Relaxed crystal structures

Nb3Ni2Si (Fd-3m), relaxed in r2SCAN:
{"group": "Fd-3m", "origin": 2, "cell": {"a": 11.153}, "sites": [["Nb", "48f", 0.4212, 0.125, 0.125], ["Ni", "32e", 0.2071, 0.2071, 0.2071], ["Si", "16c", 0, 0, 0]]}

Nb3Ni2Si (Fd-3m), relaxed in PBEsol:
{"group": "Fd-3m", "origin": 2, "cell": {"a": 11.086}, "sites": [["Nb", "48f", 0.4225, 0.125, 0.125], ["Ni", "32e", 0.2074, 0.2074, 0.2074], ["Si", "16c", 0, 0, 0]]}

Ta3Ni2Si (Fd-3m), relaxed in r2SCAN:
{"group": "Fd-3m", "origin": 2, "cell": {"a": 11.115}, "sites": [["Ta", "48f", 0.4222, 0.125, 0.125], ["Ni", "32e", 0.2074, 0.2074, 0.2074], ["Si", "16c", 0, 0, 0]]}

Nb3Co2Si (Fd-3m), no spin, relaxed in r2SCAN:
{"group": "Fd-3m", "origin": 2, "cell": {"a": 11.108}, "sites": [["Nb", "48f", 0.4227, 0.125, 0.125], ["Co", "32e", 0.2069, 0.2069, 0.2069], ["Si", "16c", 0, 0, 0]]}
